Relaxed point defects in Ti2Sn3O10 (Cmm2)

Each is one defect in a periodic cell, named by the atoms that it adds and removes. Nearby atoms may have rearranged, and its site needn't be the most stable one. Unless it was free, the lattice is the bulk crystal's, which may come from another functional.

Zn in place of one Sn atom (O80Sn23Ti16Zn, charge -2), loosely relaxed in r2SCAN:
120
Lattice="6.6335 -6.643 0 -6.6335 -6.643 0 0 0 -15.5516" pbc="T T T"
O -0.003 -12.033 -14.005
Sn -0.002 -9.981 -14.027
O -3.326 -8.725 -14.029
O 3.319 -8.724 -14.03
O 0.001 -7.892 -14.035
Sn -3.315 -6.647 -14.036
Sn 3.312 -6.647 -14.036
O -0.002 -5.402 -14.038
O -3.323 -4.569 -14.031
O 3.321 -4.569 -14.032
Sn -0.001 -3.313 -14.025
O 0 -1.261 -14.001
Ti -0.001 -0.007 -12.587
O -1.353 -9.954 -12.489
O 1.349 -9.955 -12.488
Ti -0.002 -6.65 -12.533
O -4.653 -6.644 -12.492
O -1.969 -6.647 -12.493
O 1.967 -6.645 -12.492
O 4.651 -6.646 -12.492
Ti -3.319 -3.328 -12.532
O -1.353 -3.339 -12.489
O 1.35 -3.343 -12.488
Ti 3.315 -3.328 -12.531
O -0.003 -12.016 -10.988
O -3.323 -8.697 -10.998
O 3.319 -8.697 -10.996
O -0.002 -7.918 -10.998
O -0.004 -5.376 -10.997
O -3.321 -4.595 -10.996
O 3.32 -4.595 -10.994
O -0.001 -1.277 -10.988
Sn -0.002 -9.975 -10.926
Sn -3.323 -6.647 -10.926
Sn 3.322 -6.647 -10.925
Sn -0.002 -3.32 -10.927
Sn -0.003 -6.646 -9.362
Sn 6.63 -6.645 -9.364
Sn -3.319 -3.322 -9.368
Sn 3.315 -3.321 -9.369
O -1.278 -9.951 -9.318
O 1.274 -9.952 -9.319
O -4.583 -6.645 -9.31
O -2.047 -6.647 -9.316
O 2.042 -6.645 -9.316
O 4.579 -6.646 -9.309
O -1.277 -3.339 -9.318
O 1.274 -3.342 -9.319
O -0.002 -11.949 -7.795
Ti -0.001 -10.043 -7.793
O -3.326 -8.644 -7.769
O 3.318 -8.646 -7.768
O 0 -7.962 -7.757
Ti -3.324 -6.623 -7.778
Ti 3.31 -6.623 -7.774
O -0.003 -5.33 -7.756
O -3.323 -4.648 -7.77
O 3.32 -4.646 -7.769
Ti -0.001 -3.24 -7.795
O 0 -1.342 -7.797
O 1.329 -9.951 -6.385
O -1.333 -9.948 -6.386
O -4.644 -6.644 -6.387
O -2.015 -6.647 -6.355
Ti -0.01 -6.643 -6.369
O 2.012 -6.644 -6.355
O 4.641 -6.648 -6.388
O -1.332 -3.335 -6.386
O 1.329 -3.337 -6.386
Ti -3.319 -9.942 -6.338
Ti 3.316 -9.942 -6.337
Ti 6.63 -6.641 -6.185
O -0.005 -11.98 -4.888
O 0.001 -1.309 -4.883
Sn -0.002 -9.962 -4.793
O -3.328 -8.699 -4.811
O 3.32 -8.699 -4.811
O 0 -7.919 -4.81
Sn -3.366 -6.639 -4.762
Sn 3.363 -6.639 -4.763
O -0.003 -5.373 -4.811
O -3.323 -4.586 -4.813
O 3.323 -4.585 -4.813
Sn -0.002 -3.33 -4.793
O -1.292 -9.943 -3.179
O 1.288 -9.947 -3.179
O -4.637 -6.639 -3.179
O -2.028 -6.646 -3.177
Sn -0.001 -6.647 -3.18
O 2.026 -6.641 -3.177
O 4.634 -6.644 -3.181
Sn -3.319 -3.329 -3.17
O -1.292 -3.341 -3.18
O 1.288 -3.348 -3.179
Sn 3.315 -3.329 -3.17
Zn -0.002 -0.023 -3.163
Sn -0.002 -9.972 -1.579
Sn -3.365 -6.647 -1.602
Sn 3.364 -6.647 -1.602
Sn -0.002 -3.317 -1.58
O -3.33 -8.706 -1.525
O 3.322 -8.705 -1.525
O 0.001 -7.915 -1.529
O -0.003 -5.375 -1.527
O -3.325 -4.588 -1.521
O 3.326 -4.589 -1.521
O 0 -1.303 -1.45
O -0.005 -11.984 -1.441
Ti 6.632 -6.641 -0.138
O -1.355 -9.934 -0.01
O 1.351 -9.939 -0.011
O 4.653 -6.651 -0.007
O -4.656 -6.646 -0.008
O -1.978 -6.649 -0.036
Ti 0.001 -6.643 -0.012
O 1.974 -6.646 -0.037
O -1.353 -3.351 -0.01
O 1.35 -3.353 -0.01
Ti -3.318 -3.323 -0.005
Ti 3.315 -3.322 -0.005

Zn in place of one Sn atom (O80Sn23Ti16Zn), loosely relaxed in r2SCAN:
120
Lattice="6.6335 -6.643 0 -6.6335 -6.643 0 0 0 -15.5516" pbc="T T T"
Ti -0.01 -6.67 -15.526
Zn 0.238 -9.745 -14.115
O 3.324 -8.725 -14.062
O -0.004 -5.341 -14.052
Sn -0.021 -3.241 -14.055
O -3.278 -8.733 -13.993
O -0.028 -7.816 -14.035
Sn 3.318 -6.668 -14.025
Sn -3.343 -6.647 -14.032
O -3.288 -4.571 -14.045
O 3.273 -4.593 -14.044
O -0.015 -1.024 -14.047
O -0.559 -11.508 -13.314
O -1.234 -10.394 -12.594
Ti -0.019 -6.596 -12.575
Ti 3.21 -3.394 -12.571
Ti 3.27 -9.967 -12.535
O 1.415 -9.906 -12.481
O -4.711 -6.596 -12.508
O -1.986 -6.617 -12.507
O 1.946 -6.648 -12.497
O -1.324 -3.255 -12.507
O 1.328 -3.266 -12.501
O 4.608 -6.751 -12.441
Ti 6.555 -6.59 -12.41
O -3.202 -8.727 -11.068
O 3.33 -8.71 -10.957
O -0.051 -7.938 -11.032
O 0.002 -5.365 -10.996
O -3.292 -4.605 -10.99
O 3.27 -4.615 -11.006
O -0.021 -1.244 -10.964
O 0.041 -12.014 -10.885
Sn 0.089 -9.97 -10.95
Sn -3.327 -6.656 -10.949
Sn 3.266 -6.675 -10.908
Sn -0.034 -3.318 -10.926
Sn -3.293 -9.967 -9.395
Sn -0.017 -6.669 -9.394
Sn -3.3 -3.34 -9.357
O -1.243 -9.978 -9.346
O 1.294 -9.956 -9.293
O -4.579 -6.694 -9.317
O 2.019 -6.668 -9.297
O -2.052 -6.649 -9.326
O 4.576 -6.636 -9.301
O -1.262 -3.326 -9.296
O 1.283 -3.286 -9.339
Sn 0 -0.011 -9.314
Ti -0.002 -9.948 -7.806
O -3.295 -8.653 -7.779
O 3.334 -8.645 -7.754
O -0.014 -7.972 -7.77
Ti -3.304 -6.661 -7.803
Ti 3.334 -6.655 -7.794
O 0.01 -5.329 -7.785
O -3.315 -4.661 -7.759
O 3.318 -4.643 -7.78
Ti 0.027 -3.36 -7.792
O 0.009 -11.96 -7.743
O -0.001 -1.337 -7.744
O -1.317 -9.963 -6.375
O 1.331 -9.953 -6.383
O -4.633 -6.66 -6.382
O -1.983 -6.648 -6.384
O 1.988 -6.643 -6.377
O 4.639 -6.64 -6.377
O -1.311 -3.338 -6.384
O 1.333 -3.332 -6.377
Ti 0.013 -0.015 -6.353
Ti -3.293 -9.978 -6.348
Ti 0.01 -6.636 -6.341
Ti -3.315 -3.33 -6.34
O 0.01 -11.997 -4.849
Sn 0.016 -9.954 -4.79
O -3.31 -8.696 -4.818
O 3.328 -8.696 -4.814
O 0.007 -7.915 -4.815
Sn -3.308 -6.645 -4.8
Sn 3.313 -6.644 -4.795
O 0.001 -5.383 -4.814
O -3.311 -4.593 -4.812
O 3.327 -4.592 -4.818
Sn 0.004 -3.327 -4.793
O 0 -1.271 -4.824
Sn -0.002 -13.243 -3.245
Sn -3.304 -9.959 -3.175
O -1.275 -9.982 -3.179
O 1.294 -9.984 -3.176
O -2.027 -6.659 -3.193
Sn -0.001 -6.665 -3.171
O -4.612 -6.64 -3.189
O 2.027 -6.641 -3.191
O 4.61 -6.629 -3.187
Sn -3.303 -3.313 -3.17
O -1.27 -3.33 -3.184
O 1.302 -3.33 -3.193
Sn 0.004 -9.973 -1.554
Sn -3.311 -6.631 -1.59
Sn 3.302 -6.632 -1.583
O -3.259 -4.595 -1.552
Sn 0.031 -3.4 -1.584
O -0.003 -1.308 -1.622
O -0.013 -12.044 -1.547
O -3.315 -8.68 -1.538
O 3.336 -8.676 -1.548
O 0.002 -7.92 -1.523
O 0.003 -5.407 -1.538
O 3.3 -4.584 -1.532
Ti -0.018 -0.164 -0.211
O 1.406 -10.031 -0.09
O -1.329 -3.248 -0.051
O -1.343 -9.965 -0.026
Ti 3.284 -9.974 -0.01
Ti -3.182 -9.947 -0.012
O -1.992 -6.653 -0.018
O 1.974 -6.656 -0.015
O -4.707 -6.608 -0.029
O 4.686 -6.613 -0.025
O 1.342 -3.226 -0.014

Zn in place of one Sn atom (O80Sn23Ti16Zn, charge +2), loosely relaxed in r2SCAN:
120
Lattice="6.6335 -6.643 0 -6.6335 -6.643 0 0 0 -15.5516" pbc="T T T"
Ti -3.312 -9.964 -15.547
O 1.38 -9.964 -15.539
Ti -3.295 -3.321 -15.545
O -3.315 -8.724 -14.058
O -0.004 -5.401 -14.053
O 3.318 -4.562 -14.058
O -0.004 -1.242 -14.053
O -0.002 -12.038 -14.049
Sn 0.001 -9.964 -14.047
O 3.332 -8.717 -14.033
O -0.002 -7.891 -14.048
Sn -3.323 -6.643 -14.047
Sn 3.31 -6.643 -14.047
O -3.301 -4.569 -14.033
Sn 0.013 -3.322 -14.044
Ti -3.3 -3.321 -12.55
Ti -3.315 -9.965 -12.534
O -1.362 -9.964 -12.533
O 1.352 -9.964 -12.509
O -1.97 -6.654 -12.504
O -4.667 -6.648 -12.507
Ti -0.009 -6.648 -12.544
O 1.966 -6.637 -12.507
O 4.664 -6.631 -12.504
Ti 6.625 -6.637 -12.544
O -1.329 -3.321 -12.501
O 1.37 -3.322 -12.524
O 0.01 -12.011 -10.997
Sn -0.029 -9.964 -10.996
O -3.314 -8.7 -10.992
O 3.33 -8.684 -11.007
O 0.01 -7.918 -10.997
O 0.011 -5.369 -11.003
O -3.304 -4.601 -11.007
O 3.32 -4.585 -10.991
Sn 0.053 -3.321 -10.967
O 0.011 -1.273 -11.003
Sn -3.327 -6.65 -10.945
Sn 3.307 -6.635 -10.945
Sn -3.272 -9.964 -9.354
O 1.33 -9.964 -9.401
Sn -0.002 -6.638 -9.375
Sn -3.253 -3.321 -9.414
O -1.235 -3.321 -9.366
Sn -0.002 -0.005 -9.375
O -1.235 -9.964 -9.342
O -4.587 -6.652 -9.3
O -2.049 -6.673 -9.323
O 2.047 -6.634 -9.3
O 4.584 -6.612 -9.324
O 1.305 -3.321 -9.308
Ti 0.208 -9.964 -7.982
Ti -0.042 -3.322 -7.899
O -0.053 -11.906 -7.762
O 3.378 -8.632 -7.816
O -0.053 -8.022 -7.763
Ti 3.34 -6.653 -7.823
Ti -3.293 -6.633 -7.823
O -0.015 -5.306 -7.789
O -3.256 -4.654 -7.816
O -0.015 -1.337 -7.79
O -3.244 -8.673 -7.697
O 3.39 -4.612 -7.697
O 1.416 -9.965 -6.61
O -4.654 -6.638 -6.41
O -2 -6.647 -6.362
O 1.979 -6.648 -6.41
O 4.634 -6.638 -6.363
Ti -3.253 -3.322 -6.372
O -1.341 -3.322 -6.413
O 1.231 -3.322 -6.37
Ti -0.015 -13.253 -6.325
Ti -0.015 -6.677 -6.324
Ti 3.019 -3.321 -6.313
O 0.057 -12.028 -4.862
Zn 0.79 -9.967 -4.864
O 0.058 -7.902 -4.862
O -3.411 -8.7 -4.819
O 3.275 -8.716 -4.829
Sn 3.285 -6.655 -4.806
Sn -3.349 -6.632 -4.805
O -0.031 -5.364 -4.825
O -3.359 -4.571 -4.829
O 3.223 -4.586 -4.82
Sn -0.117 -3.322 -4.789
O -0.031 -1.279 -4.825
O -1.145 -9.963 -4.526
O -1.42 -9.964 -3.219
O -2.043 -6.675 -3.217
O 2.013 -6.653 -3.192
O -4.62 -6.634 -3.192
Sn -0.014 -6.646 -3.183
O 4.591 -6.612 -3.217
Sn 6.619 -6.64 -3.183
O -1.332 -3.322 -3.167
O 1.16 -3.322 -3.198
Sn 3.119 -3.322 -3.169
O 1.337 -9.965 -3.077
Sn -3.314 -3.322 -3.13
O -0.04 -11.994 -1.565
O -3.329 -8.702 -1.568
O -0.04 -7.935 -1.565
Sn -3.319 -6.646 -1.592
Sn 3.315 -6.64 -1.592
O 3.305 -4.584 -1.568
Sn -0.047 -3.322 -1.562
Sn 0.092 -9.965 -1.541
O 3.344 -8.686 -1.507
O -0.024 -5.38 -1.541
O -3.289 -4.6 -1.507
O -0.024 -1.263 -1.541
O -1.335 -9.965 -0.064
O -1.975 -6.662 -0.034
Ti 6.623 -6.651 -0.005
O -4.675 -6.641 -0.041
Ti -0.01 -6.635 -0.005
O 1.959 -6.645 -0.041
O 4.658 -6.624 -0.034
O -1.349 -3.321 -0.005
O 1.347 -3.322 -0.047

Zn in place of one Sn atom (O80Sn23Ti16Zn, charge +1, atomic moments summing to 0.9 μB), loosely relaxed in r2SCAN:
120
Lattice="6.6335 -6.643 0 -6.6335 -6.643 0 0 0 -15.5516" pbc="T T T"
Zn 0.214 -9.713 -14.131
Sn -0.052 -3.261 -14.074
O -3.291 -8.714 -13.995
O 3.316 -8.713 -14.05
O -0.02 -7.814 -14.04
Sn 3.308 -6.655 -14.041
Sn -3.323 -6.632 -14.044
O -0.002 -5.347 -14.049
O -3.291 -4.561 -14.045
O 3.252 -4.573 -14.034
O -0.009 -1.016 -14.028
O -0.718 -11.453 -13.305
O -1.269 -10.401 -12.562
Ti -0.009 -6.609 -12.578
Ti 3.127 -3.339 -12.586
O 1.37 -9.972 -12.509
Ti 3.268 -9.968 -12.549
O 4.667 -6.672 -12.473
O -4.694 -6.592 -12.505
O -1.979 -6.612 -12.51
O 1.966 -6.637 -12.5
O -1.334 -3.259 -12.502
O 1.283 -3.255 -12.505
Ti 0.006 -0.061 -12.342
O -3.227 -8.712 -11.078
O 3.32 -8.691 -10.992
O -0.036 -7.954 -11.042
O 0.008 -5.39 -10.998
O -3.297 -4.587 -10.993
O 3.31 -4.592 -11.041
O 0 -1.283 -10.951
O 0.052 -12.031 -10.905
Sn 0.138 -9.977 -10.903
Sn 3.284 -6.652 -10.916
Sn -3.298 -6.638 -10.936
Sn -0.048 -3.367 -10.912
Sn -3.281 -9.958 -9.399
O -1.228 -9.981 -9.354
Sn 0 -6.683 -9.388
Sn -3.285 -3.319 -9.359
O 1.291 -3.305 -9.352
O 1.319 -9.956 -9.27
O -4.575 -6.686 -9.327
O -2.036 -6.651 -9.324
O 2.036 -6.656 -9.312
Sn -6.622 -6.642 -9.292
O 4.594 -6.64 -9.32
O -1.259 -3.317 -9.295
Ti -0.002 -9.948 -7.781
O -3.291 -8.649 -7.787
O 3.343 -8.636 -7.758
O -0.003 -7.975 -7.77
Ti -3.294 -6.655 -7.799
Ti 3.343 -6.651 -7.793
O 0.016 -5.329 -7.79
O -3.304 -4.655 -7.766
O 3.334 -4.639 -7.791
Ti 0.039 -3.361 -7.786
O 0.013 -11.954 -7.736
O 0.011 -1.338 -7.745
O -1.312 -9.96 -6.369
O 1.337 -9.954 -6.377
O -4.627 -6.655 -6.383
O -1.979 -6.646 -6.384
O 1.997 -6.636 -6.384
O 4.647 -6.639 -6.38
O -1.303 -3.337 -6.386
O 1.339 -3.333 -6.376
Ti -3.294 -9.979 -6.349
Ti -6.611 -6.657 -6.341
Ti 0.018 -6.632 -6.34
Ti -3.308 -3.333 -6.341
O 0.013 -11.996 -4.846
Sn 0.021 -9.952 -4.783
O -3.309 -8.695 -4.822
O 3.332 -8.694 -4.815
O 0.012 -7.913 -4.817
Sn -3.302 -6.644 -4.798
Sn 3.317 -6.644 -4.797
O 0.005 -5.383 -4.815
O -3.307 -4.591 -4.814
O 3.33 -4.59 -4.821
Sn 0.004 -3.329 -4.793
O 0.006 -1.272 -4.822
Sn 0.002 -13.244 -3.243
Sn -3.306 -9.954 -3.182
O -1.278 -9.98 -3.177
O 1.294 -9.983 -3.168
O -2.024 -6.656 -3.189
Sn 0.003 -6.665 -3.175
O -4.61 -6.637 -3.188
O 2.032 -6.638 -3.191
O 4.615 -6.629 -3.187
Sn -3.306 -3.312 -3.176
O -1.272 -3.328 -3.182
O 1.301 -3.33 -3.19
Sn -0.004 -9.976 -1.558
Sn -3.312 -6.628 -1.591
Sn 3.311 -6.628 -1.589
Sn 0.027 -3.395 -1.587
O 0 -1.31 -1.622
O -0.012 -12.048 -1.54
O -3.318 -8.679 -1.534
O 3.325 -8.675 -1.542
O 0.004 -7.921 -1.52
O 0.004 -5.404 -1.539
O -3.272 -4.589 -1.547
O 3.305 -4.578 -1.529
Ti -0.009 -0.17 -0.217
O 1.391 -10.037 -0.079
O -1.346 -3.243 -0.062
O -1.344 -9.965 -0.011
Ti 3.274 -9.963 -0.03
Ti -3.197 -9.949 -0.028
Ti -0.006 -6.66 0.001
O -4.706 -6.604 -0.02
O -1.985 -6.647 -0.027
O 1.974 -6.647 -0.028
O 4.692 -6.604 -0.019
O 1.332 -3.226 -0.009
